Relaxed structures from a DFT study of interstitial F at the coincidence interface of B20 CoSi(001) with O-terminated α-quartz SiO2(0001)

They can include metastable forms and reference structures, such as a clean host or a free molecule. Learned potentials proposed many of the starting structures, and made any amorphous part.

A periodic cell (Co81FO84Si116), relaxed in r2SCAN with the first 53 atoms held:
282
Lattice="8.7644 0 0 -4.3822 17.5288 0 0.4487 0.4788 22.386" pbc="T T T"
Si 4.961 2.106 0.055
Si 5.24 7.024 0.192
Co 1.742 8.999 0.379
Si 0.798 11.449 0.407
Si 0.875 2.585 0.453
Si -3.545 15.672 0.505
Si 0.904 15.664 0.513
Co 1.72 0.313 0.612
Co 6.08 4.742 0.554
Co 1.71 4.808 0.555
Si 0.775 6.864 0.585
Co 6.117 9.206 0.722
Co 1.696 13.531 0.729
Co 6.09 0.322 0.773
Co -2.66 13.545 0.801
Si -0.496 4.602 1.247
Si 8.269 0.207 1.279
Si -0.508 8.976 1.32
Si 3.877 13.313 1.329
Si 3.868 0.141 1.441
Co 3.057 2.437 1.383
Si 3.843 4.599 1.356
Co -1.408 6.84 1.446
Co 3.075 6.915 1.446
Si 3.875 9.056 1.356
Co -1.292 11.284 1.366
Si -0.504 13.457 1.439
Co 7.423 2.461 1.516
Co 2.893 11.208 1.535
Co -1.381 15.606 1.588
Co 3.031 15.618 1.562
Si 5.923 9.866 20.24
Si 1.779 1.91 20.289
Si 1.935 6.838 20.293
Si 1.665 12.05 20.29
Si -2.712 14.77 20.303
Si 1.408 17.558 20.334
Si 5.902 5.007 20.362
O 5.599 11.293 20.96
O 2.257 5.487 21.055
O 2.32 0.68 21.152
O 5.605 1.396 21.216
O 0.958 2.953 21.24
O -2.026 13.551 21.185
O 5.63 6.295 21.336
O 5.339 15.816 21.296
O 1.158 16.252 21.252
O 1.503 8 21.426
O 6.083 8.739 21.401
O 1.635 10.843 21.438
O 1.351 13.187 21.415
O 6.093 3.86 21.544
Si -2.283 12.115 22.076
Co 0.839 1.569 2.689
Co 5.192 1.591 2.739
Si 1.711 3.799 2.694
Si 6.036 3.794 2.656
Co 0.842 5.943 2.71
Co 5.184 5.954 2.684
Si 1.69 8.2 2.692
Si 6.04 8.174 2.727
Co 0.757 10.287 2.693
Co 5.198 10.341 2.789
Si -2.733 12.516 2.777
Si 1.662 12.568 2.792
Co 0.805 14.728 2.841
Co 5.153 14.713 2.783
Si -2.72 16.948 2.785
Si 1.689 16.945 2.814
Si -1.327 5.951 3.524
Si 3.068 5.977 3.544
Si -1.353 10.359 3.542
Si 3.054 1.594 3.563
Si 7.446 1.595 3.573
Co -0.4 3.727 3.599
Co 3.936 3.717 3.611
Co -0.439 8.098 3.617
Co 3.94 8.119 3.635
Si 3.045 10.357 3.584
Si -1.349 14.739 3.644
Si 3.042 14.737 3.634
Co -0.458 12.485 3.672
Co 3.913 12.483 3.685
Co -0.449 16.882 3.702
Co 3.944 16.891 3.677
Co 1.744 0.284 4.94
Co 6.135 0.27 4.948
Si 5.264 2.405 4.946
Co 1.769 4.635 4.884
Co 6.137 4.627 4.859
Si 0.889 6.778 4.925
Si 5.258 6.768 4.912
Co 1.736 9.033 4.884
Co 6.105 9.028 4.892
Co -2.659 13.415 4.942
Si 0.884 2.41 4.962
Si 0.857 11.166 4.961
Si 5.245 11.176 4.988
Co 1.731 13.405 4.969
Si -3.534 15.568 5.01
Si 0.869 15.571 5.031
Si -0.487 4.596 5.73
Si -0.525 8.986 5.735
Si 3.862 0.225 5.844
Si 8.249 0.217 5.828
Co 7.408 2.458 5.81
Si 3.897 4.577 5.76
Co -1.368 6.826 5.754
Co 3.021 6.828 5.805
Si 3.871 8.976 5.766
Co -1.378 11.23 5.846
Si -0.509 13.376 5.805
Si 3.866 13.36 5.82
Co 3.029 2.445 5.855
Co 2.969 11.227 5.85
Co -1.389 15.646 5.858
Co 2.996 15.623 5.879
Co 5.21 5.917 7.041
Co 0.779 1.543 7.105
Co 5.211 1.528 7.078
Co 0.858 5.901 7.064
Si 1.706 8.127 7.134
Si 6.069 8.153 7.087
Co 0.816 10.245 7.064
Co 5.164 10.289 7.107
Co 0.823 14.693 7.134
Co 5.152 14.717 7.146
Si 1.729 3.747 7.158
Si 6.096 3.728 7.159
Si -2.729 12.544 7.191
Si -2.717 16.936 7.22
Si 1.645 12.49 7.35
Si 1.677 16.961 7.294
Si -1.265 6.009 7.894
Co -0.435 8.103 7.925
Si 2.997 10.296 7.93
Si -1.372 14.681 7.86
Si 2.96 14.658 7.946
Si 7.413 1.542 8.01
Co -0.388 3.767 7.951
Co 3.983 3.772 8.001
Si 3.079 5.947 7.963
Co 3.91 8.085 8.035
Si -1.242 10.43 8.027
Co 3.905 12.477 8.007
Co -0.544 12.599 8.028
Si 3.173 1.615 8.083
Co 3.892 16.904 8.106
Co -0.454 16.858 8.179
Co 6.226 4.75 9.119
Co 1.69 0.379 9.225
Co 6.145 9.057 9.16
Co 1.755 4.647 9.296
Si 5.315 6.794 9.293
Co -2.754 13.375 9.332
Si 0.841 6.801 9.408
Co 1.759 8.933 9.371
Co 0.683 11.119 9.441
Si 5.236 11.119 9.442
Co 1.68 15.947 9.394
Si 0.81 2.462 9.521
Co 5.475 0.81 9.582
Co 1.908 13.329 9.592
Si -2.676 15.701 9.705
Co 3.959 15.016 9.827
Co 7.168 2.688 9.861
Co -0.49 14.746 9.87
Si -0.499 9.14 9.986
Co 2.932 11.083 9.974
Co 3.123 2.497 10.116
Si 4.175 4.731 10.135
Co -1.303 7.019 10.117
Si 4.018 9.033 10.142
Si -0.489 4.735 10.157
Co 2.956 6.727 10.203
Si 3.15 17.475 10.211
Si -0.862 12.553 10.376
Si -0.864 17.651 10.468
Si 4.065 12.932 10.576
Si 1.68 14.744 11.263
Si 5.636 2.055 11.39
Si 1.875 5.122 11.443
Si 1.584 10.011 11.398
O 4.04 8.076 11.57
F 4.792 4.912 11.671
O 3.807 17.682 11.72
O 0.178 4.966 11.883
O -1.223 12.146 11.947
O 4.166 2.538 12.026
O 7.16 6.871 11.966
O 0.163 14.974 11.952
O -1.136 17.166 12.044
O 0.111 9.932 12.184
O 4.295 12.776 12.206
O 2.537 14.71 12.658
O 6.489 1.84 12.784
O 2.452 4.417 12.792
O 2.47 9.719 12.761
Si -0.742 5.974 12.927
Si -0.588 11.137 13.042
Si -0.49 16.041 13.018
Si 7.843 0.979 13.083
Si 3.58 8.587 13.067
Si 3.594 3.391 13.319
Si 3.638 13.73 13.33
O 0.297 1.921 13.58
O 0.389 6.782 13.746
O 4.801 9.25 13.848
O 7.226 4.968 13.899
O 2.947 7.379 13.93
O 0.491 11.974 13.9
O 0.6 16.776 13.933
O -1.625 10.395 13.999
O 4.761 14.658 13.979
O -1.483 15.209 13.97
O 2.854 2.281 14.218
O 4.694 4.145 14.194
O 3.115 17.483 14.281
O 2.959 12.797 14.448
Si 1.376 2.008 14.799
Si 1.6 7.033 14.775
Si 6.01 9.622 14.835
Si 6.075 4.517 14.935
Si -2.68 14.62 14.882
Si 1.75 17.056 15.029
Si 1.594 12.211 15.059
O -2.401 13.116 15.431
O 1.396 0.584 15.533
O 6.556 8.26 15.521
O 1.859 5.713 15.647
O 6.566 3.203 15.731
O 1.213 8.273 15.73
O 1.037 3.198 15.839
O 1.964 10.81 15.751
O 2.072 15.693 15.825
O 5.641 0.716 16.013
O 5.801 5.741 15.956
O 5.525 10.644 15.988
O 1.024 13.273 16.144
O -2.94 15.537 16.17
Si 6.103 7.171 16.637
Si 1.482 9.567 16.648
Si 5.887 12.094 16.606
Si 1.438 4.528 16.663
Si -3.016 17.043 16.729
Si 6.027 2.093 16.782
Si 1.471 14.645 16.894
O 4.736 7.679 17.336
O 4.538 12.605 17.328
O 0.104 9.976 17.381
O 4.734 2.675 17.546
O 0.12 4.938 17.501
O 2.711 4.338 17.633
O 0.17 15.304 17.568
O 4.372 17.171 17.567
O -1.688 17.259 17.618
O 7.284 7.025 17.733
O 2.637 9.263 17.723
O -1.67 11.935 17.682
O 7.224 1.811 17.821
O 2.621 14.321 17.984
Si 3.828 8.445 18.425
Si -0.63 10.949 18.433
Si 3.8 3.554 18.528
Si -0.528 5.987 18.542
Si 3.788 13.355 18.544
Si -0.664 16.357 18.476
Si 8.181 0.764 18.593
O 0.708 1.54 19.13
O 0.352 17.431 19.124
O 4.737 9.513 19.23
O 0.464 11.84 19.234
O 4.747 4.623 19.325
O 0.652 6.79 19.283
O 4.905 14.183 19.341
O 3.209 7.389 19.46
O -1.432 10.003 19.472
O 3.056 12.262 19.511
O -1.507 15.445 19.498
O 3.056 2.623 19.585
O 7.304 5.189 19.602
O 2.917 17.576 19.743

A periodic cell (Co81FO84Si116, net moment 15.3 μB), relaxed in r2SCAN with the first 53 atoms held:
282
Lattice="8.7644 0 0 -4.3822 17.5288 0 0.4487 0.4788 22.386" pbc="T T T"
Si 4.961 2.106 0.055
Si 5.24 7.024 0.192
Co 1.742 8.999 0.379
Si 0.798 11.449 0.407
Si 0.875 2.585 0.453
Si -3.545 15.672 0.505
Si 0.904 15.664 0.513
Co 1.72 0.313 0.612
Co 6.08 4.742 0.554
Co 1.71 4.808 0.555
Si 0.775 6.864 0.585
Co 6.117 9.206 0.722
Co 1.696 13.531 0.729
Co 6.09 0.322 0.773
Co -2.66 13.545 0.801
Si -0.496 4.602 1.247
Si 8.269 0.207 1.279
Si -0.508 8.976 1.32
Si 3.877 13.313 1.329
Si 3.868 0.141 1.441
Co 3.057 2.437 1.383
Si 3.843 4.599 1.356
Co -1.408 6.84 1.446
Co 3.075 6.915 1.446
Si 3.875 9.056 1.356
Co -1.292 11.284 1.366
Si -0.504 13.457 1.439
Co 7.423 2.461 1.516
Co 2.893 11.208 1.535
Co -1.381 15.606 1.588
Co 3.031 15.618 1.562
Si 5.923 9.866 20.24
Si 1.779 1.91 20.289
Si 1.935 6.838 20.293
Si 1.665 12.05 20.29
Si -2.712 14.77 20.303
Si 1.408 17.558 20.334
Si 5.902 5.007 20.362
O 5.599 11.293 20.96
O 2.257 5.487 21.055
O 2.32 0.68 21.152
O 5.605 1.396 21.216
O 0.958 2.953 21.24
O -2.026 13.551 21.185
O 5.63 6.295 21.336
O 5.339 15.816 21.296
O 1.158 16.252 21.252
O 1.503 8 21.426
O 6.083 8.739 21.401
O 1.635 10.843 21.438
O 1.351 13.187 21.415
O 6.093 3.86 21.544
Si -2.283 12.115 22.076
Co 0.812 1.556 2.703
Si 1.703 3.795 2.701
Si 6.059 3.772 2.724
Co 0.827 5.933 2.719
Co 5.184 5.915 2.673
Si 1.679 8.182 2.693
Si 6.049 8.154 2.745
Co 0.759 10.283 2.694
Co 5.195 1.578 2.767
Co 5.192 10.338 2.781
Si -2.735 12.513 2.772
Si 1.648 12.549 2.791
Co 0.787 14.71 2.848
Co 5.144 14.701 2.802
Si -2.725 16.946 2.796
Si 1.687 16.934 2.809
Si -1.324 5.95 3.533
Si 3.054 5.965 3.547
Si -1.362 10.347 3.536
Si 3.034 1.589 3.568
Si 7.45 1.598 3.597
Co -0.412 3.715 3.627
Co 3.932 3.708 3.622
Co -0.436 8.102 3.632
Co 3.941 8.093 3.628
Si 3.038 10.33 3.57
Si -1.362 14.736 3.648
Si 3.033 14.733 3.623
Co -0.451 12.48 3.675
Co 3.898 12.477 3.7
Co -0.441 16.885 3.707
Co 3.929 16.88 3.719
Co 6.137 0.284 4.938
Co 1.743 4.632 4.89
Co 6.146 4.627 4.885
Si 0.881 6.772 4.936
Si 5.255 6.762 4.924
Co 1.739 9.037 4.885
Co 6.095 9.02 4.897
Co -2.683 13.415 4.935
Co 1.706 0.278 4.96
Si 0.859 2.403 4.988
Si 5.255 2.421 4.984
Si 0.841 11.15 4.965
Si 5.243 11.167 4.977
Co 1.734 13.41 4.954
Si -3.549 15.557 5.038
Si 0.842 15.571 5.034
Si -0.528 8.994 5.742
Si 3.848 0.206 5.843
Co 3 2.419 5.82
Si -0.483 4.596 5.769
Si 3.878 4.587 5.755
Co -1.365 6.835 5.755
Co 3.009 6.826 5.804
Si 3.869 8.957 5.768
Co -1.392 11.214 5.829
Si -0.535 13.354 5.814
Si 3.871 13.364 5.831
Si 8.229 0.232 5.883
Co 7.406 2.476 5.88
Co 2.95 11.242 5.859
Co -1.415 15.616 5.867
Co 2.961 15.638 5.881
Co 5.226 1.504 7.096
Si 1.697 3.749 7.139
Co 0.847 5.899 7.094
Co 5.226 5.924 7.051
Si 6.073 8.158 7.101
Co 0.839 10.241 7.066
Co 5.143 10.287 7.095
Co 0.812 14.671 7.111
Co 0.752 1.545 7.177
Si 6.112 3.784 7.202
Si 1.722 8.126 7.151
Si -2.731 12.53 7.19
Co 5.115 14.706 7.208
Si -2.762 16.899 7.25
Si 1.684 16.927 7.337
Si 1.641 12.47 7.399
Co 3.92 3.755 7.917
Si 3.085 5.944 7.944
Si -1.26 6.074 7.883
Co -0.416 8.142 7.936
Si -1.375 14.639 7.885
Si 2.91 14.614 7.937
Si 3.17 1.568 7.986
Si 3.017 10.298 7.961
Si -1.238 10.413 8.019
Co -0.545 12.545 8.017
Co 3.91 12.463 8.01
Si 7.37 1.593 8.122
Co -0.388 3.694 8.127
Co 3.925 8.071 8.052
Co -0.443 16.776 8.098
Co 3.839 16.965 8.221
Co 1.806 0.376 9.216
Co 6.316 4.892 9.236
Co 6.156 9.074 9.167
Co 1.781 4.638 9.303
Co -2.736 13.354 9.339
Co 5.777 2.772 9.373
Si 0.899 6.873 9.439
Si 5.345 6.867 9.357
Co 1.785 8.944 9.363
Co 0.716 11.131 9.489
Si 5.26 11.117 9.459
Co 1.66 15.801 9.498
Si 1.045 2.457 9.622
Co 5.652 0.504 9.658
Co 1.917 13.259 9.682
Si -2.698 15.712 9.724
Co 4.018 14.91 9.787
Si 4.179 4.689 9.946
Si -0.484 9.165 10.023
Co 2.998 11.04 10.039
Co -0.561 14.86 9.951
Co 3.383 2.43 10.078
Si -0.408 4.942 10.136
Co -1.268 7.084 10.133
Si 4.053 9.033 10.171
Co 3.041 6.673 10.252
Si -0.906 12.523 10.373
Si 3.306 17.048 10.425
Si -0.816 17.271 10.446
Si 4.102 12.842 10.66
F 0.075 2.393 10.949
Si 5.639 1.934 11.41
Si 1.956 5.094 11.439
Si 1.562 14.601 11.379
Si 1.669 10.023 11.462
O 4.062 8.031 11.585
O 0.212 4.974 11.854
O 3.905 17.505 11.874
O 7.156 6.854 12.013
O -1.228 12.137 11.957
O 0.098 14.819 12.146
O -1.095 17.1 12.094
O 4.232 2.426 12.159
O 0.179 9.976 12.221
O 4.399 12.838 12.282
O 6.692 1.915 12.653
O 2.545 14.685 12.689
O 2.534 4.359 12.765
O 2.49 9.623 12.838
Si -0.668 6 12.933
Si 7.956 0.986 13.11
Si 3.645 8.535 13.099
Si -0.55 11.166 13.061
Si -0.486 16.006 13.123
Si 3.663 3.366 13.37
Si 3.667 13.751 13.389
O 0.43 1.896 13.615
O 0.514 6.819 13.667
O 4.89 9.234 13.808
O 0.517 12.042 13.896
O 4.828 4.253 14.015
O 7.379 5.004 13.984
O 3.069 7.329 14.01
O -1.558 10.414 14.048
O 0.645 16.781 13.958
O 4.74 14.722 14.065
O -1.493 15.279 14.137
O 2.951 2.373 14.406
O 3.112 17.61 14.365
O 2.998 12.786 14.487
Si 1.666 7.01 14.777
Si 6.057 9.624 14.839
Si 1.449 1.99 14.878
Si 6.141 4.551 14.916
Si -2.708 14.64 14.979
Si 1.609 12.227 15.074
Si 1.765 17.09 15.077
O 1.489 0.529 15.535
O 6.589 8.264 15.541
O -2.427 13.115 15.457
O 1.83 5.645 15.608
O 6.522 3.194 15.699
O 1.262 8.233 15.749
O 1.928 10.804 15.745
O 1.021 3.129 15.941
O 2.108 15.721 15.854
O 5.81 5.748 15.951
O 5.516 10.633 15.979
O 5.605 0.72 16.07
O 1.046 13.295 16.155
O -2.983 15.506 16.3
Si 6.099 7.178 16.645
Si 1.482 9.553 16.649
Si 5.875 12.075 16.619
Si 1.409 4.513 16.685
Si 5.993 2.12 16.795
Si -3.024 17.043 16.774
Si 1.485 14.666 16.908
O 4.719 7.683 17.318
O 4.527 12.579 17.346
O 0.099 9.943 17.385
O 4.693 2.72 17.526
O 0.079 4.952 17.484
O 4.333 17.248 17.536
O 0.171 15.327 17.56
O 2.674 4.383 17.675
O 2.641 9.286 17.729
O -1.669 11.912 17.68
O -1.717 17.27 17.686
O 7.253 7.03 17.769
O 7.184 1.874 17.853
O 2.624 14.329 18.005
Si 3.826 8.452 18.422
Si -0.623 10.934 18.433
Si 3.778 3.582 18.539
Si -0.664 16.357 18.494
Si 8.157 0.814 18.594
Si -0.538 5.994 18.551
Si 3.789 13.354 18.553
O 0.697 1.566 19.133
O 0.353 17.437 19.128
O 4.746 9.517 19.218
O 0.478 11.835 19.215
O 4.747 4.64 19.322
O 0.659 6.783 19.272
O 4.912 14.19 19.332
O 3.208 7.396 19.457
O -1.424 10.005 19.485
O 3.063 12.268 19.529
O -1.486 15.429 19.516
O 3.055 2.63 19.59
O 7.315 5.184 19.623
O 2.915 17.591 19.737

A periodic cell (Co81FO84Si116, net moment 18.9 μB), relaxed in r2SCAN with the first 53 atoms held:
282
Lattice="8.7644 0 0 -4.3822 17.5288 0 0.4487 0.4788 22.386" pbc="T T T"
Si 4.961 2.106 0.055
Si 5.24 7.024 0.192
Co 1.742 8.999 0.379
Si 0.798 11.449 0.407
Si 0.875 2.585 0.453
Si -3.545 15.672 0.505
Si 0.904 15.664 0.513
Co 1.72 0.313 0.612
Co 6.08 4.742 0.554
Co 1.71 4.808 0.555
Si 0.775 6.864 0.585
Co 6.117 9.206 0.722
Co 1.696 13.531 0.729
Co 6.09 0.322 0.773
Co -2.66 13.545 0.801
Si -0.496 4.602 1.247
Si 8.269 0.207 1.279
Si -0.508 8.976 1.32
Si 3.877 13.313 1.329
Si 3.868 0.141 1.441
Co 3.057 2.437 1.383
Si 3.843 4.599 1.356
Co -1.408 6.84 1.446
Co 3.075 6.915 1.446
Si 3.875 9.056 1.356
Co -1.292 11.284 1.366
Si -0.504 13.457 1.439
Co 7.423 2.461 1.516
Co 2.893 11.208 1.535
Co -1.381 15.606 1.588
Co 3.031 15.618 1.562
Si 5.923 9.866 20.24
Si 1.779 1.91 20.289
Si 1.935 6.838 20.293
Si 1.665 12.05 20.29
Si -2.712 14.77 20.303
Si 1.408 17.558 20.334
Si 5.902 5.007 20.362
O 5.599 11.293 20.96
O 2.257 5.487 21.055
O 2.32 0.68 21.152
O 5.605 1.396 21.216
O 0.958 2.953 21.24
O -2.026 13.551 21.185
O 5.63 6.295 21.336
O 5.339 15.816 21.296
O 1.158 16.252 21.252
O 1.503 8 21.426
O 6.083 8.739 21.401
O 1.635 10.843 21.438
O 1.351 13.187 21.415
O 6.093 3.86 21.544
Si -2.283 12.115 22.076
Co 0.805 1.553 2.7
Si 1.697 3.798 2.698
Si 6.052 3.774 2.722
Co 0.816 5.936 2.722
Co 5.177 5.915 2.675
Si 6.04 8.15 2.749
Si 1.672 8.183 2.7
Co 0.754 10.284 2.699
Co 5.187 1.577 2.764
Co 5.183 10.33 2.789
Si -2.744 12.503 2.769
Si 1.639 12.54 2.793
Co 5.142 14.702 2.797
Si -2.724 16.944 2.783
Si 1.675 16.928 2.805
Co 0.782 14.706 2.852
Si -1.339 5.949 3.54
Si 3.046 5.968 3.549
Si -1.368 10.339 3.54
Si 3.033 1.591 3.561
Si 7.433 1.595 3.584
Co -0.42 3.718 3.621
Co 3.919 3.706 3.622
Co -0.452 8.09 3.634
Co 3.932 8.088 3.637
Si 3.02 10.321 3.574
Si -1.367 14.729 3.644
Si 3.027 14.722 3.614
Co -0.454 12.476 3.685
Co 3.884 12.465 3.695
Co -0.448 16.877 3.709
Co 3.93 16.876 3.708
Co 1.714 0.293 4.935
Co 6.116 0.271 4.933
Co 1.746 4.63 4.889
Co 6.119 4.628 4.887
Si 0.864 6.769 4.946
Si 5.241 6.754 4.944
Co 1.725 9.024 4.905
Co 6.086 9.008 4.91
Co -2.68 13.4 4.925
Si 0.851 2.409 4.975
Si 5.231 2.416 4.971
Si 0.827 11.136 4.976
Si 5.234 11.154 4.979
Co 1.721 13.419 4.967
Si -3.539 15.555 5.008
Si 0.819 15.557 5.056
Si 8.24 0.24 5.827
Co 7.372 2.452 5.814
Si -0.509 4.598 5.751
Si 3.872 4.576 5.762
Co -1.386 6.815 5.794
Co 2.999 6.816 5.817
Si 3.853 8.95 5.777
Si -0.54 8.971 5.759
Co -1.394 11.2 5.837
Si 3.855 13.34 5.811
Si -0.541 13.359 5.825
Si 3.824 0.205 5.856
Co 2.981 2.422 5.854
Co 2.931 11.236 5.866
Co -1.413 15.627 5.866
Co 2.939 15.64 5.88
Co 0.804 1.519 7.138
Co 5.155 1.515 7.077
Si 1.691 3.748 7.142
Co 0.827 5.899 7.094
Co 5.184 5.888 7.09
Si 6.047 8.129 7.12
Co 0.812 10.23 7.096
Co 5.13 10.276 7.102
Co 5.107 14.684 7.115
Si 6.077 3.729 7.201
Si 1.692 8.118 7.164
Si -2.739 12.52 7.164
Co 0.809 14.66 7.193
Si -2.738 16.891 7.276
Si 1.623 16.95 7.324
Si 1.641 12.46 7.432
Si 7.363 1.576 7.949
Si -1.445 14.68 7.88
Si 2.986 14.672 7.94
Co 3.924 3.704 7.967
Co -0.412 3.775 7.962
Si 3.036 5.944 7.952
Si 7.46 5.985 7.951
Co -0.451 8.095 7.959
Si 2.993 10.29 7.967
Si -1.266 10.397 8.021
Co 3.921 12.451 7.997
Co -0.568 12.568 8.014
Co 3.856 16.937 8.034
Si 3.112 1.561 8.098
Co 3.896 8.07 8.069
Co -0.484 16.789 8.269
Co 6.177 4.704 9.249
Co 6.128 9.057 9.182
Co 1.673 0.277 9.336
Co 1.721 4.626 9.292
Co -2.745 13.407 9.304
Si 5.313 6.811 9.353
Co 1.739 8.95 9.385
Si 0.741 2.387 9.514
Si 0.828 6.809 9.458
Si 5.229 11.124 9.457
Co 0.653 11.169 9.522
Co 1.727 15.963 9.484
Co 5.753 0.711 9.591
Co 2.023 13.432 9.588
Co -0.252 14.47 9.773
Co 4.16 15.283 9.751
Co 7.254 2.664 9.87
Si 4.045 4.717 9.928
Si -0.517 9.106 10.029
Co 2.963 11.116 10.012
Co -1.32 6.981 10.146
Si 8.05 0.333 10.235
Co 3.004 2.49 10.24
Si -0.48 4.727 10.203
Co 2.98 6.696 10.235
Si 4.008 9.057 10.162
Si -2.393 15.599 10.164
Si -1.111 12.338 10.397
Si 4.105 13.012 10.541
Si -0.673 17.706 10.488
Si 5.798 2.114 11.399
Si 1.92 5.117 11.439
Si 1.661 14.729 11.361
Si 1.64 10.051 11.457
O 4.042 8.079 11.582
F -2.513 15.422 11.78
O 4.332 2.773 11.944
O 0.239 4.954 11.922
O 3.94 17.686 11.867
O 7.13 6.781 12.021
O -1.337 12.073 12.015
O 0.188 14.887 12.107
O -0.821 17.272 12.091
O 4.39 12.914 12.165
O 0.182 9.978 12.265
O 2.654 14.808 12.65
O 6.543 1.834 12.842
O 2.587 4.52 12.799
O 2.532 9.733 12.813
Si -0.656 5.992 12.962
Si 3.655 8.614 13.093
Si -0.555 11.161 13.104
Si -0.398 16.064 13.101
Si 7.925 1.019 13.179
Si 3.713 3.475 13.306
Si 3.723 13.799 13.334
O 0.376 2.003 13.626
O 0.505 6.864 13.669
O 4.918 9.285 13.8
O 0.513 12.084 13.883
O 7.415 5.018 14.047
O 3.056 7.424 14.006
O 0.747 16.744 13.998
O 4.858 4.272 14.074
O -1.503 10.405 14.139
O 4.819 14.697 14.055
O -1.402 15.35 14.146
O 2.97 2.356 14.184
O 2.999 12.826 14.393
O 3.215 17.577 14.423
Si 1.495 2.057 14.805
Si 1.659 7.093 14.773
Si 6.055 9.654 14.875
Si 6.173 4.567 14.968
Si 1.632 12.279 15.038
Si -2.628 14.69 14.962
Si 1.841 17.091 15.118
O 1.549 0.618 15.51
O -2.355 13.173 15.492
O 1.855 5.762 15.647
O 6.562 8.289 15.58
O 1.231 8.328 15.714
O 1.963 10.87 15.74
O 6.562 3.218 15.75
O 1.157 3.219 15.871
O 2.185 15.749 15.936
O 5.816 5.762 15.992
O 5.504 10.692 15.984
O 5.655 0.738 16.079
O 1.081 13.342 16.127
O -2.959 15.584 16.253
Si 1.484 9.623 16.636
Si 5.879 12.133 16.625
Si 1.445 4.587 16.678
Si 6.091 7.196 16.679
Si -3.008 17.116 16.736
Si 5.998 2.138 16.82
Si 1.491 14.691 16.932
O 4.704 7.694 17.337
O 4.512 12.646 17.319
O 0.098 10.015 17.366
O 4.666 2.734 17.503
O 0.084 4.966 17.463
O 0.154 15.352 17.538
O 4.335 17.321 17.48
O 2.684 4.444 17.698
O 2.63 9.31 17.721
O -1.702 11.945 17.722
O -1.724 17.312 17.691
O 7.251 7.048 17.795
O 7.156 1.909 17.917
O 2.577 14.326 18.074
Si 3.809 8.475 18.426
Si -0.637 10.963 18.442
Si 3.771 3.597 18.536
Si -0.538 5.991 18.55
Si -0.679 16.376 18.484
Si 8.15 0.826 18.595
Si 3.774 13.36 18.564
O 0.69 1.565 19.144
O 0.345 17.441 19.134
O 4.736 9.531 19.225
O 0.463 11.855 19.232
O 4.75 4.638 19.325
O 0.66 6.774 19.274
O 4.9 14.184 19.351
O 3.197 7.415 19.461
O -1.426 10.003 19.478
O 3.066 12.244 19.523
O -1.501 15.435 19.498
O 3.045 2.637 19.579
O 7.316 5.175 19.618
O 2.914 17.57 19.725
